Relaxed structures: amorphous SiO2/HfO2 with an oxide layer of 75% Mg and 25% U

Each slab has the added oxide between SiO2 below and HfO2 above. Learned potentials melted, quenched and relaxed it. DFT then relaxed only its middle, for up to 12 steps.

A slab (Hf24Mg6O108Si24U2), relaxed in r2SCAN:
164
Lattice="10.5 0 0 0 10.5 0 0 0 29" pbc="T T F"
O 7.79 6.24 5.475
O 4.939 6.402 5.527
O 10.41 6.859 5.465
O 6.233 4.165 5.7
O 9.533 4.225 5.805
O 2.525 7.428 5.85
O 0.733 9.463 5.836
O 2.498 0.951 6.015
Si 6.339 5.727 6.03
O 10.414 1.648 6.122
O 7.831 2.153 6.097
Si 9.263 5.832 6.058
Si 0.988 7.881 6.186
O 5.089 1.95 6.259
Si 1.001 0.464 6.463
Si 9.294 2.764 6.531
Si 6.422 2.822 6.568
Si 3.802 6.824 6.642
Si 3.625 1.691 6.927
O 2.949 3.075 7.413
O 6.349 5.993 7.637
O 4.55 7.909 7.607
O 3.467 5.588 7.675
O 9.305 6.053 7.682
O 0.857 7.606 7.788
O 1.061 4.887 8.025
O 0.977 0.293 8.069
O 7.126 8.416 8.112
O 3.947 0.714 8.16
O 9.174 3.035 8.155
O 6.599 3.22 8.155
Si 2.572 4.368 8.288
Si 5.906 7.375 8.342
Si 0.24 6.236 8.418
O 9.079 9.995 8.8
O 6.504 0.295 8.905
Si 7.905 3.385 9.132
Si 7.565 9.588 9.131
Si 4.926 0.273 9.345
Si 0.145 10.272 9.365
O 7.72 4.822 9.84
O 4.206 9.387 9.843
O 2.846 4.448 9.861
O 5.834 6.819 9.911
O 0 6.341 10.025
O 1.318 9.282 9.995
O 8.096 2.302 10.31
O 10.353 0.751 10.619
O 4.755 1.27 10.629
Si 2.805 8.958 10.629
Si 6.868 5.829 10.75
O 7.405 9.189 10.671
O 0.033 3.306 10.847
O 2.938 7.447 11.05
Si 9.55 2.111 11.05
Mg 1.28 4.653 11.085
Mg 3.913 5.777 11.053
Si 9.775 6.629 11.474
O 8.1 6.664 11.496
O 5.831 5.236 11.833
O 2.928 10.138 11.893
Si 4.055 0.89 12.017
O 10.198 8.107 12.016
O 2.944 2.093 12.389
O 2.801 4.783 12.428
O 10.412 5.531 12.422
Mg 7.248 8.528 12.413
O 9.096 1.87 12.596
O 5.071 0.598 13.211
Mg 1.772 0.496 13.299
Si 2.969 3.487 13.321
Mg 5.949 4.466 13.64
Si 10.08 8.433 13.602
O 0.091 10.042 13.794
Si 8.328 2.287 13.944
O 5.938 8.053 13.944
O 6.768 2.689 13.959
O 8.505 8.349 13.956
Mg 0.311 4.803 14.136
O 4.334 3.458 14.208
O 1.693 3.435 14.351
O 9.124 3.604 14.519
O 0.508 7.57 14.576
O 8.523 0.918 14.829
O 2.896 1.047 14.786
Hf 5.016 1.614 14.981
O 6.88 5.56 15.009
Si 9.893 0.181 15.18
U 6.769 7.586 15.62
O 3.841 5.964 15.768
O 0.357 1.259 15.857
O 10.434 5.333 15.99
Hf 2.032 2.351 16.126
Hf 8.528 4.789 16.076
O 9.881 9.466 16.248
O 6.366 1.254 16.317
O 7.229 9.221 16.461
O 8.493 6.818 16.612
Hf 0.077 7.295 16.561
O 3.882 1.828 16.814
O 2.252 3.978 17.429
O 1.825 6.846 17.547
O 8.444 3.681 17.581
U 3.717 5.778 17.601
O 5.552 7.267 17.579
O 5.214 4.396 17.689
O 2.056 9.577 17.701
Hf 7.03 0.288 17.92
O 5.091 9.965 17.891
O 1.479 1.561 18.125
Hf 0.102 10.363 18.058
Hf 3.424 0.472 18.284
O 10.413 8.201 18.348
O 8.975 1.01 18.395
O 6.655 1.84 19.116
Hf 1.917 3.203 19.314
O 3.597 7.096 19.322
Hf 1.805 8.241 19.27
Hf 5.262 8.457 19.266
Hf 8.589 2.91 19.356
Hf 5.318 3.295 19.37
O 3.659 1.962 19.568
O 6.927 9.505 19.634
O 0.007 3.769 19.678
O 3.512 4.492 19.744
O 3.519 9.559 19.839
O 7.083 4.24 19.87
O 0.513 9.909 19.888
O 1.822 3.126 21.464
O 5.32 3.125 21.464
O 8.821 3.125 21.465
O 1.819 8.375 21.465
O 5.321 8.375 21.467
O 8.821 8.376 21.467
O 1.822 0.401 21.66
O 5.324 0.4 21.659
O 8.821 0.399 21.664
O 8.822 5.649 21.663
O 1.824 5.651 21.657
O 5.32 5.65 21.66
Hf 0.073 4.537 21.948
Hf 3.572 4.536 21.949
Hf 7.07 4.537 21.949
Hf 3.571 9.787 21.949
Hf 0.072 9.786 21.951
Hf 7.071 9.786 21.953
Hf 1.823 1.873 23.047
Hf 5.322 1.871 23.047
Hf 8.821 1.872 23.049
Hf 1.823 7.121 23.047
Hf 5.321 7.121 23.049
Hf 8.822 7.121 23.049
O 0.072 3.163 23.418
O 3.571 3.164 23.42
O 7.067 3.163 23.419
O 0.072 8.411 23.422
O 3.568 8.415 23.419
O 7.071 8.414 23.425
O 0.072 0.724 23.474
O 3.573 0.724 23.474
O 7.071 0.724 23.478
O 0.075 5.971 23.473
O 3.572 5.974 23.476
O 7.07 5.975 23.473

A slab (Hf24Mg6O108Si24U2), relaxed in r2SCAN:
164
Lattice="10.5 0 0 0 10.5 0 0 0 29" pbc="T T F"
O 7.074 5.351 5.39
O 8.519 3.264 5.461
O 4.987 6.878 5.55
O 9.658 9.838 5.581
O 0.181 1.954 5.729
O 0.359 4.674 5.741
O 5.812 2.971 5.828
O 2.232 6.563 5.819
O 10.15 7.222 5.752
O 7.643 7.976 5.83
O 3.707 4.437 5.864
Si 6.57 6.749 6.04
Si 7.146 3.866 6.058
Si 9.993 3.36 6.152
Si 3.713 6.039 6.212
Si 0.732 6.16 6.321
Si 9.18 8.419 6.257
Si 0.029 0.477 6.381
O 3.584 1.677 6.473
Si 4.358 3.107 6.562
O 1.559 10.446 6.589
Si 2.772 0.63 7.431
O 6.54 6.491 7.628
O 7.267 3.893 7.683
O 9.779 0.637 7.825
O 9.819 3.483 7.763
O 3.912 6.239 7.816
O 9.44 8.628 7.876
O 0.684 6.24 7.951
O 3.672 9.899 8.033
O 4.418 3.445 8.132
Si 8.556 4.02 8.638
Si 5.299 6.483 8.64
O 2.139 1.494 8.659
Si 9.726 9.904 8.902
O 8.817 5.601 8.961
Si 10.308 6.15 9.294
O 5.279 7.958 9.354
Si 4.352 9.372 9.424
Si 4.296 3.905 9.673
O 5.381 0.111 9.844
O 5.212 5.331 9.838
O 0.582 10.227 9.751
O 8.415 3.088 9.908
Si 1.41 1.103 10.099
O 10.238 7.544 10.108
O 8.579 9.93 10.068
O 0.663 2.554 10.215
O 2.823 4.203 10.26
O 0.419 5.12 10.375
O 3.249 9.061 10.467
O 4.85 2.692 10.553
Si 1.328 3.879 10.845
Si 5.495 1.27 10.964
O 6.971 1.667 11.395
Si 8.367 2.448 11.376
O 2.107 0.894 11.549
Si 8.953 10.197 11.647
Si 10.438 7.626 11.72
O 9.426 1.257 11.774
Mg 5.339 6.857 11.963
O 10.078 9.144 12.147
O 1.353 7.175 12.205
O 4.784 0.678 12.305
Mg 3.047 9.606 12.256
O 8.524 3.688 12.39
O 9.373 6.544 12.401
O 1.153 3.729 12.459
O 7.729 10.003 12.662
O 3.986 7.811 12.871
O 5.973 5.429 13.187
Mg 1.77 1.965 13.304
O 6.869 7.765 13.379
U 9.761 4.91 13.537
Hf 2.618 6.698 13.694
O 3.3 4.962 13.771
Si 5.08 0.998 13.909
O 2.068 9.602 13.931
Si 7.135 9.277 13.968
Mg 4.908 4.02 14.24
O 6.043 2.261 14.305
Si 6.672 6.379 14.282
O 3.561 1.246 14.394
O 5.8 10.107 14.385
O 9.976 3.415 14.614
O 0.581 5.984 14.667
O 8.016 5.7 14.893
O 1 1.391 15.205
O 8.056 9.172 15.287
O 5.638 6.84 15.425
O 2.558 7.339 15.639
U 2.321 10.339 15.693
O 5.173 3.818 16.175
O 4.011 9.422 16.185
Mg 6.673 2.5 16.352
Hf 10.346 2.569 16.674
Hf 1.168 6.038 16.685
Hf 4.346 7.532 16.721
O 8.485 3.323 16.778
O 1.036 4.125 16.778
Mg 8.047 5.257 16.947
O 9.5 0.64 17.231
Hf 8.002 9.698 17.206
O 6.679 0.702 17.334
O 2.538 0.691 17.412
O 9.722 6.236 17.413
O 3.219 5.829 17.537
O 6.218 5.812 17.77
Hf 4.735 4.336 17.992
O 6.812 8.465 18.143
O 1.355 7.571 18.172
O 0.527 2.161 18.624
O 6.182 3.053 18.611
O 4.302 7.953 18.722
O 9.476 9.009 18.677
O 3.305 3.235 18.791
Hf 9.938 0.538 19.215
Hf 9.936 7.084 19.22
Hf 6.206 1.268 19.258
Hf 2.549 1.578 19.299
Hf 6.256 6.992 19.336
Hf 2.786 6.744 19.376
O 8.101 6.223 19.737
O 7.989 0.502 19.82
O 4.404 0.61 19.769
O 1.203 0.05 19.928
O 4.568 5.651 19.85
O 0.988 5.825 19.887
O 2.78 1.678 21.482
O 6.285 1.675 21.481
O 9.782 1.678 21.485
O 2.779 6.929 21.483
O 6.284 6.925 21.479
O 9.785 6.926 21.479
O 2.783 4.399 21.678
O 6.283 4.397 21.672
O 9.784 4.398 21.68
O 6.284 9.647 21.675
O 9.782 9.649 21.675
O 2.782 9.65 21.68
Hf 1.031 0.265 21.967
Hf 4.534 0.262 21.964
Hf 8.033 0.264 21.966
Hf 1.034 5.514 21.967
Hf 4.533 5.513 21.963
Hf 8.034 5.512 21.961
Hf 2.783 2.926 23.067
Hf 6.283 2.927 23.064
Hf 9.782 2.926 23.071
Hf 2.782 8.177 23.069
Hf 6.284 8.175 23.064
Hf 9.782 8.176 23.065
O 1.033 1.632 23.442
O 4.532 1.63 23.436
O 8.033 1.632 23.441
O 1.031 6.881 23.442
O 4.535 6.879 23.437
O 8.034 6.881 23.434
O 1.033 4.075 23.494
O 4.534 4.072 23.49
O 8.029 4.074 23.492
O 1.03 9.324 23.493
O 4.534 9.321 23.491
O 8.032 9.323 23.492

A slab (Hf24Mg6O108Si24U2), relaxed in r2SCAN:
164
Lattice="10.5 0 0 0 10.5 0 0 0 29" pbc="T T F"
O 1.726 0.815 5.402
O 8.563 4.352 5.455
O 8.873 7.211 5.535
O 9.904 9.843 5.523
O 4.494 1.259 5.601
O 7.326 1.817 5.726
O 9.898 2.016 5.76
O 2.766 3.223 5.783
O 5.592 3.574 6.007
Si 0.227 0.651 6.064
Si 2.967 1.622 6.094
Si 8.563 2.838 6.141
Si 8.208 5.837 6.111
O 6.58 5.995 6.064
Si 5.797 2.002 6.268
O 1.761 5.754 6.287
Si 9.53 8.482 6.35
Si 2.728 4.519 6.737
Si 5.654 4.928 6.872
O 0.451 7.987 6.904
O 4.114 5.325 6.998
Si 1.43 6.865 7.439
O 8.553 8.902 7.564
O 0.432 0.506 7.679
O 2.876 1.287 7.688
O 8.64 5.703 7.682
O 5.712 1.647 7.839
O 8.455 3.114 7.755
O 2.737 7.598 8.069
O 2.188 3.916 8.152
O 6.353 4.644 8.319
O 4.344 9.736 8.286
Si 7.969 4.474 8.529
Si 1.719 0.686 8.663
O 0.811 6.047 8.691
Si 5.371 0.394 8.822
Si 3.253 8.802 9.03
O 6.681 10.021 8.982
Si 8.082 9.222 9.061
O 1.983 9.757 9.328
Si 1.573 4.807 9.412
O 1.422 1.7 9.827
O 7.786 7.78 9.8
O 8.442 4.449 10.031
O 9.071 10.04 10.055
O 4.969 1.016 10.251
O 0.495 4.007 10.363
O 2.62 5.389 10.516
O 3.788 8.398 10.492
Si 0.548 2.461 10.906
O 6.408 3.11 11.039
O 9.573 1.864 11.106
O 6.657 5.715 11.244
Si 7.273 7.213 11.23
Si 7.431 4.29 11.312
Si 8.777 0.471 11.386
Si 5.841 1.644 11.498
O 7.215 0.734 11.625
O 6.02 8.05 11.759
Si 2.299 6.011 12.009
O 0.9 6.863 11.983
Si 4.425 8.163 11.962
O 1.409 2.367 12.254
Mg 9.86 5.615 12.29
O 8.525 7.243 12.291
O 8.461 4.232 12.534
O 3.595 6.856 12.491
Mg 10.206 8.36 12.584
O 9.398 10.178 12.66
O 4.984 1.773 12.786
O 1.996 4.778 13.056
O 4.412 9.323 13.101
Si 1.536 3.292 13.567
O 0.074 3.353 14.286
O 9.751 6.008 14.256
Mg 7.707 6.981 14.43
Mg 4.26 1.861 14.479
Mg 8.681 4.187 14.463
O 6.83 8.854 14.487
O 10.15 8.702 14.586
Si 5.21 9.236 14.561
O 2.425 2.586 14.717
O 7.861 1.133 15.024
O 7.01 5.197 14.969
U 8.968 10.096 15.049
O 5.089 0.178 15.348
O 4.346 8.14 15.352
O 10.443 0.8 15.66
O 5.396 2.741 15.806
U 10.485 6.298 16.149
O 1.56 7.35 16.08
Hf 0.644 2.741 16.229
O 8.541 7.508 16.227
O 9.398 4.431 16.324
Hf 6.051 4.505 16.545
O 1.462 4.614 16.522
O 4.332 5.485 16.576
Hf 6.405 1.181 16.663
Hf 3.621 7.667 17.124
O 7.846 10.14 17.271
O 7.304 2.848 17.605
O 2.204 2.359 17.676
Hf 3.164 4.342 17.836
O 7.286 5.579 17.846
O 5.451 7.891 17.831
O 10.072 2.567 17.926
Hf 7.339 7.543 17.894
O 2.833 9.398 17.942
Mg 3.447 0.77 18.229
O 10.038 6.143 18.231
O 5.332 1.072 18.299
O 2.616 6.228 18.293
O 10.324 9.022 18.342
Hf 8.858 4.233 18.417
O 4.928 3.753 18.54
Hf 8.751 10.056 19.137
Hf 1.354 9.556 19.419
Hf 0.882 2.4 19.534
Hf 6.274 2.557 19.531
Hf 1.079 5.92 19.594
O 7.951 8.247 19.632
O 10.375 0.647 19.755
O 2.296 4.198 19.791
O 10.314 4.209 19.822
O 2.404 0.88 19.906
O 7.568 0.987 19.942
O 7.593 4.008 19.961
O 1.859 7.761 20.071
O 1.057 2.552 21.621
O 6.307 2.552 21.627
O 1.055 6.054 21.623
O 6.305 6.055 21.628
O 1.055 9.552 21.622
O 6.304 9.553 21.628
O 3.586 2.553 21.821
O 8.834 2.554 21.825
O 3.584 6.053 21.822
O 8.832 6.056 21.826
O 3.583 9.553 21.822
O 8.832 9.554 21.825
Hf 2.472 0.803 22.105
Hf 7.721 0.804 22.113
Hf 2.473 4.301 22.106
Hf 7.723 4.304 22.111
Hf 2.471 7.803 22.106
Hf 7.719 7.804 22.115
Hf 5.058 2.552 23.212
Hf 10.31 2.553 23.209
Hf 5.056 6.052 23.212
Hf 10.308 6.054 23.209
Hf 5.055 9.553 23.212
Hf 10.308 9.553 23.209
O 1.103 0.804 23.577
O 3.91 0.804 23.635
O 6.352 0.803 23.585
O 9.163 0.804 23.638
O 1.104 4.301 23.577
O 3.912 4.303 23.636
O 6.352 4.302 23.582
O 9.164 4.306 23.637
O 1.103 7.804 23.58
O 3.91 7.803 23.634
O 6.351 7.803 23.587
O 9.163 7.805 23.638

A slab (Hf24Mg6O108Si24U2), relaxed in r2SCAN:
164
Lattice="10.5 0 0 0 10.5 0 0 0 29" pbc="T T F"
O 0.976 9.902 5.45
O 9.453 1.031 5.458
O 2.692 1.472 5.47
O 3.424 9.337 5.643
O 3.265 4.152 5.692
O 4.354 6.725 5.716
O 9.105 8.671 5.656
O 8.498 3.562 5.839
Si 9.963 10.041 5.969
O 0.69 3.065 6.088
O 5.934 4.643 6.128
Si 2.359 10.477 6.065
Si 2.338 2.895 6.22
O 8.193 6.123 6.183
Si 9.647 2.476 6.253
Si 4.397 5.188 6.331
Si 4.208 8.184 6.463
Si 7.524 4.675 6.568
O 5.645 8.907 6.741
Si 8.807 7.499 6.789
O 9.979 10.101 7.591
O 2.252 0.192 7.697
O 10.143 7.243 7.653
O 9.347 2.107 7.816
O 2.799 2.696 7.777
O 3.351 7.867 7.816
O 7.481 0.161 7.943
O 3.961 5.355 7.899
O 7.769 8.031 7.896
Si 6.704 9.219 7.926
O 7.533 4.379 8.154
Si 9.003 0.622 8.373
Si 2.952 1.328 8.641
Si 3.072 6.487 8.651
O 1.5 6.109 8.785
O 4.458 0.77 8.905
Si 0.021 6.651 9.122
O 5.881 8.668 9.283
Si 6.734 4.461 9.57
O 6.13 5.962 9.639
O 5.711 3.159 9.687
O 9.848 5.275 9.693
O 9.199 0.736 9.961
O 2.267 1.436 10.096
Si 5.343 1.603 10.062
O 3.801 6.903 10.055
Si 5.459 7.351 10.158
O 6.645 0.72 10.309
O 10.332 7.769 10.298
O 7.743 4.369 10.829
Si 8.037 0.719 11.076
Si 9.264 4.831 11.151
Si 2.961 0.756 11.422
O 4.497 1.444 11.459
O 2.974 9.697 11.505
O 5.471 7.658 11.709
Mg 3.328 7.85 11.825
Si 10.43 7.432 11.928
O 8.312 9.876 11.918
O 9.922 3.56 11.959
O 9.43 6.136 12.109
O 7.918 1.922 12.155
O 1.485 7.201 12.243
O 2.269 1.403 12.738
Si 9.123 2.635 13.051
O 10.031 8.499 13.14
Mg 5.746 7.861 13.603
O 6.48 9.746 13.636
O 9.755 1.264 13.713
Mg 5.533 1.154 13.767
O 5.578 3.092 13.783
O 3.633 7.896 13.816
Mg 1.535 8.304 13.916
U 8.452 9.96 13.968
Si 2.331 0.889 14.25
O 5.412 5.9 14.222
O 8.599 3.554 14.271
Si 5.191 4.34 14.643
O 1.415 10.125 14.689
O 3.848 0.779 14.864
O 7.784 7.814 14.863
O 7.204 1.132 15.018
O 1.549 2.028 15.147
O 3.639 4.48 15.212
O 1.712 6.729 15.219
Hf 3.79 6.667 15.333
Hf 7.62 2.801 15.843
O 9.302 10.037 15.781
O 6.035 4.142 16.073
Mg 2.636 3.181 16.188
O 4.994 7.965 16.161
Hf 0.388 0.815 16.331
O 10.258 7.697 16.521
Si 1.166 6.959 16.71
U 8.219 7.368 16.703
Mg 3.789 0.325 16.835
O 9.337 2.439 16.953
O 8.919 5.359 17.301
O 1.755 10.414 17.359
O 1.161 5.522 17.53
O 2.321 7.748 17.51
O 7.037 8.951 17.546
O 3.862 2.333 17.603
O 1.251 2.614 17.57
O 4.129 5.823 17.654
O 6.662 6.264 17.699
O 6.75 2.536 17.795
Hf 5.154 3.988 18.045
Hf 10.309 4.006 18.007
Hf 5.123 7.799 18.158
O 4.185 9.661 18.345
O 8.813 7.536 18.749
O 9.08 0.414 18.931
Hf 2.362 9.208 19.143
Hf 2.422 2.438 19.243
Hf 2.591 5.99 19.226
Hf 7.938 2.007 19.271
Hf 7.814 5.708 19.32
Hf 7.86 9.387 19.34
O 3.638 4.101 19.436
O 8.925 3.907 19.45
O 1.106 4.017 19.696
O 6.339 4.318 19.672
O 3.76 7.529 19.654
O 6.631 0.518 19.777
O 1.659 0.604 19.796
O 1.2 7.542 19.774
O 6.506 7.617 19.804
O 2.427 2.324 21.391
O 7.678 2.324 21.392
O 2.427 5.818 21.389
O 7.676 5.82 21.394
O 2.425 9.323 21.386
O 7.674 9.322 21.391
O 5.149 2.319 21.58
O 10.399 2.327 21.587
O 5.148 5.816 21.585
O 10.397 5.822 21.585
O 5.147 9.318 21.583
O 10.397 9.323 21.587
Hf 1.013 0.574 21.873
Hf 6.264 0.569 21.873
Hf 1.016 4.075 21.875
Hf 6.267 4.068 21.873
Hf 1.012 7.572 21.87
Hf 6.263 7.568 21.874
Hf 3.681 2.318 22.974
Hf 8.93 2.323 22.978
Hf 3.678 5.816 22.974
Hf 8.929 5.821 22.978
Hf 3.676 9.317 22.972
Hf 8.926 9.321 22.977
O 2.383 0.569 23.346
O 7.633 0.572 23.349
O 2.382 7.573 23.342
O 7.631 7.575 23.349
O 4.825 0.568 23.396
O 10.074 0.573 23.398
O 2.386 4.072 23.35
O 4.828 4.065 23.399
O 7.635 4.072 23.35
O 10.078 4.074 23.403
O 4.823 7.566 23.398
O 10.074 7.571 23.399

A slab (Hf24Mg6O108Si24U2), relaxed in r2SCAN:
164
Lattice="10.5 0 0 0 10.5 0 0 0 29" pbc="T T F"
O 9.097 1.572 5.353
O 8.231 4.339 5.442
O 7.171 6.848 5.443
O 8.261 9.441 5.499
O 0.413 10.182 5.742
Si 9.341 0.075 6.004
Si 8.939 3.014 6.145
O 5.529 4.785 6.114
Si 7.1 5.345 6.124
Si 7.196 8.347 6.131
O 5.653 8.899 6.149
O 3.192 10.084 6.094
O 5.599 0.946 6.328
O 2.897 3.779 6.566
O 10.487 3.394 6.656
Si 4.717 10.113 6.714
Si 1.708 10.411 6.726
O 1.726 1.472 7.165
O 7.702 2.66 7.169
Si 1.526 3.075 7.23
Si 4.393 4.19 7.172
Si 6.295 1.896 7.466
O 9.164 0.213 7.622
O 7.541 5.536 7.683
O 7.702 8.119 7.661
O 5.116 2.912 7.868
O 1.435 9.415 7.982
O 4.487 10.1 8.323
O 4.138 5.215 8.405
Si 7.386 6.855 8.627
O 6.744 0.899 8.657
O 1.603 3.578 8.763
Si 8.28 0.438 8.943
O 5.848 6.997 9.126
O 8.94 1.803 9.605
Si 1.575 9.471 9.592
Si 4.856 5.846 9.699
O 8.354 6.65 9.881
Si 4.344 10.112 9.904
O 8.463 9.79 10
O 3.069 9.102 10.135
O 0.598 8.322 10.212
O 1.298 0.442 10.251
O 3.872 1.108 10.306
Si 1.194 3.814 10.317
O 5.615 4.684 10.579
O 10.136 3.714 10.747
O 1.603 5.326 10.736
O 5.616 9.618 10.731
O 3.864 6.539 10.763
Si 9.053 2.532 11.017
Si 2.475 1.228 11.157
O 2.066 2.796 11.216
O 7.593 3.165 11.457
Si 8.261 6.846 11.469
Si 2.639 6.081 11.697
Si 6.602 4.359 11.805
Si 0.395 7.957 11.767
Mg 9.018 10.163 11.764
O 7.573 8.216 11.921
O 9.778 6.827 12.028
Si 6.342 9.293 12.131
O 7.461 5.662 12.195
O 9.385 1.547 12.253
O 1.828 7.402 12.379
O 2.721 0.584 12.571
O 0.099 9.261 12.657
O 7.163 0.014 12.77
O 5.204 8.563 13.039
O 3.026 5.374 13.062
O 5.823 4.007 13.25
Mg 1.959 9.608 13.371
Mg 8.109 1.372 13.749
Mg 3.925 4.109 14.208
Mg 2.18 6.522 14.565
O 7.782 3.024 14.812
Si 6.548 4.059 14.791
O 7.152 8.35 14.834
Hf 4.956 7.969 14.866
O 2.913 8.479 14.859
O 1.561 0.163 15.053
O 2.441 3.373 15.059
O 7.011 5.574 15.063
O 4.019 6.13 15.341
O 8.84 0.77 15.538
O 5.316 3.546 15.709
O 9.871 8.202 15.684
O 0.958 5.528 15.823
U 8.164 7.209 15.914
Mg 10.284 10.086 15.857
Si 1.405 3.948 16.052
O 4.962 9.612 16.073
O 0.037 3.112 16.227
U 2.877 10.261 16.415
Hf 8.803 2.408 16.577
O 3.767 1.513 16.746
O 5.753 7.311 16.791
O 8.997 5.944 17.089
Hf 4.19 6.142 17.355
O 0.955 10.493 17.493
O 7.296 3.414 17.625
O 2.345 7.015 17.596
Hf 5.268 2.535 17.698
O 1.931 4.167 17.654
O 7.723 8.498 17.768
O 6.278 0.657 17.991
Hf 0.478 5.82 17.967
Hf 5.669 9.026 18.033
O 3.563 9.584 18.2
O 4.55 4.489 18.308
O 9.237 1.531 18.445
O 10.351 7.421 18.936
O 9.891 4.454 18.991
O 4.538 7.458 18.998
Hf 0.451 0.544 19.312
O 4.123 2.304 19.297
Hf 8.033 4.254 19.393
Hf 2.596 7.831 19.446
Hf 7.694 0.667 19.46
Hf 2.822 3.718 19.462
Hf 8.553 7.926 19.515
O 9.323 9.84 19.736
O 7.393 6.08 19.785
O 1.379 2.321 19.902
O 1.884 5.867 19.851
O 6.71 9.352 19.914
O 7.018 2.493 20.005
O 1.543 9.465 19.991
O 2.858 0.686 21.59
O 8.11 0.693 21.597
O 2.86 4.189 21.592
O 8.11 4.183 21.597
O 2.859 7.687 21.596
O 8.109 7.688 21.596
O 0.331 0.687 21.786
O 5.582 0.689 21.786
O 0.332 4.189 21.788
O 5.582 4.187 21.79
O 0.331 7.688 21.79
O 5.583 7.687 21.791
Hf 1.446 2.438 22.072
Hf 6.699 2.438 22.082
Hf 1.447 5.939 22.078
Hf 6.696 5.937 22.08
Hf 1.447 9.438 22.076
Hf 6.697 9.439 22.078
Hf 4.11 0.686 23.176
Hf 9.363 0.687 23.181
Hf 4.11 4.185 23.178
Hf 9.362 4.186 23.181
Hf 4.111 7.686 23.18
Hf 9.361 7.687 23.18
O 2.816 2.438 23.546
O 0.01 2.436 23.601
O 5.257 2.435 23.605
O 8.067 2.441 23.56
O 0.009 5.937 23.604
O 2.816 5.938 23.553
O 5.258 5.936 23.604
O 8.067 5.939 23.553
O 0.009 9.438 23.604
O 2.816 9.442 23.551
O 5.257 9.437 23.602
O 8.067 9.441 23.551

A slab (Hf24Mg6O108Si24U2), relaxed in r2SCAN:
164
Lattice="10.5 0 0 0 10.5 0 0 0 29" pbc="T T F"
O 8.393 4.509 5.344
O 8.244 7.063 5.334
O 7.973 9.884 5.418
O 0.347 5.81 5.555
O 7.394 2.097 5.686
O 5.726 4.216 5.819
O 3.001 4.612 5.848
Si 9.213 5.822 5.87
O 9.852 1.128 6.022
Si 7.237 3.66 6.122
Si 8.248 0.815 6.194
Si 8.273 8.459 6.175
O 0.649 3.451 6.265
Si 1.443 4.853 6.358
O 4.195 2.248 6.455
Si 4.308 3.884 6.542
O 9.821 8.393 6.612
Si 0.405 1.994 6.902
O 1.873 1.411 7.153
O 1.326 9.439 7.422
Si 3.43 1.327 7.543
O 9.158 5.789 7.497
O 7.431 8.527 7.591
O 3.8 10.243 7.647
O 7.784 0.582 7.748
O 7.485 3.846 7.735
O 1.698 5.361 7.889
Si 0.031 8.687 8.015
O 4.382 4.26 8.146
O 3.086 7.684 8.209
O 10.147 2.132 8.298
Si 2.68 9.255 8.27
Si 8.338 4.94 8.593
Si 7.905 9.722 8.629
Si 1.965 6.646 8.828
O 0.535 7.417 8.885
O 3.798 1.893 9.015
O 9.495 9.501 8.959
O 7.293 5.832 9.39
Si 4.396 3.321 9.521
O 9.568 4.294 9.473
O 2.216 9.772 9.745
Si 9.986 2.589 9.918
O 7.072 9.799 10.005
O 5.928 3.015 10.09
O 2.233 6.131 10.326
O 0.749 1.506 10.44
O 8.429 2.195 10.362
O 3.493 3.683 10.761
Si 1.324 0.046 10.883
O 6.205 7.466 10.868
Si 7.211 3.032 11.037
Mg 10.319 5.434 10.967
Si 7.407 6.331 10.964
O 8.935 6.855 11.062
Si 6.319 9.036 11.21
O 10.351 3.476 11.48
O 7.456 4.669 11.488
O 4.914 9.746 11.51
O 0.274 9.673 11.635
Si 2.306 6.652 11.887
O 2.918 8.13 11.919
O 2.617 0.346 11.995
Mg 3.002 2.327 11.994
Mg 10.013 8.077 12.113
O 0.765 6.578 12.345
Si 3.585 9.519 12.444
O 7.157 2.639 12.619
O 7.212 9.152 12.616
O 3.155 5.611 12.78
O 7.199 6.521 12.918
Si 10.455 3.13 13.08
O 1.584 3.383 13.294
O 9.871 1.716 13.6
O 3.985 3.179 13.603
Hf 7.559 4.548 13.622
Si 7.506 7.935 13.679
O 9.61 4.322 13.814
Si 2.864 4.357 13.76
Mg 7.777 1.256 13.943
O 9.129 7.988 13.939
O 3.85 9.421 13.989
O 5.73 1.236 14.321
O 5.845 4.815 14.678
O 6.658 8.018 15.071
O 7.653 3.033 15.179
O 2.724 4.944 15.228
O 8.203 5.739 15.347
Mg 10.081 0.916 15.398
U 5.287 2.702 15.39
Mg 4.705 8.538 15.397
O 8.301 10.495 15.47
Hf 9.897 7.05 15.604
O 1.254 7.73 16.024
O 3.017 2.183 16.145
O 0.194 2.683 16.226
Hf 9.097 3.92 16.409
O 0.894 0.173 16.549
O 0.176 5.42 16.474
Hf 6.357 5.878 16.453
O 4.436 6.83 16.544
Hf 2.223 5.965 16.825
O 5.603 1.484 16.879
Hf 7.417 9.37 16.869
O 5.364 4.145 17.039
O 9.109 7.974 17.146
O 5.328 9.435 17.053
U 1.766 2.063 17.559
Hf 1.467 9.126 17.628
O 7.928 5.13 17.714
O 8.584 2.593 17.774
O 6.733 7.448 17.814
O 2.617 4.399 18.022
O 3.003 10.26 18.068
O 2.639 7.458 18.262
O 7.596 0.008 18.448
Hf 4.842 0.442 18.502
Hf 4.678 7.678 18.569
O 3.519 2.082 18.796
Hf 4.384 3.931 18.844
Hf 8.649 6.615 18.858
O 0.695 2.019 19.132
O 0.246 9.43 19.08
O 5.032 5.827 19.248
Hf 7.952 1.786 19.331
O 5.922 2.283 19.292
O 10.372 5.741 19.322
O 5.3 9.279 19.628
O 7.354 6.5 20.383
O 9.494 7.672 20.594
O 8.901 3.202 20.683
O 3.942 3.982 20.895
O 6.573 0.601 21.004
O 9.28 0.705 21.032
O 6.471 4.048 21.014
O 4.01 7.452 21.019
Hf 10.368 9.512 20.969
O 3.96 0.603 21.055
O 1.188 4.075 21.238
Hf 0.519 6.071 21.22
Hf 5.45 2.329 21.39
Hf 5.556 5.862 21.421
Hf 0.118 2.273 21.497
O 1.26 0.416 21.562
Hf 5.357 9.541 21.733
O 1.282 8.02 21.768
Hf 8.131 7.284 22.092
O 6.156 7.81 22.222
Hf 8.042 3.975 22.416
O 9.435 5.708 22.428
Hf 2.736 4.078 22.54
O 8.87 9.183 22.531
Hf 7.91 0.662 22.569
Hf 2.836 0.798 22.701
Hf 2.976 7.425 22.677
O 4.083 2.399 22.931
O 6.804 2.414 22.899
O 7.005 5.649 22.918
O 4.161 5.69 22.939
O 1.707 5.833 22.982
O 9.279 2.332 23.05
O 1.605 2.408 23.103
O 3.537 9.379 23.126
O 6.294 10.219 23.308
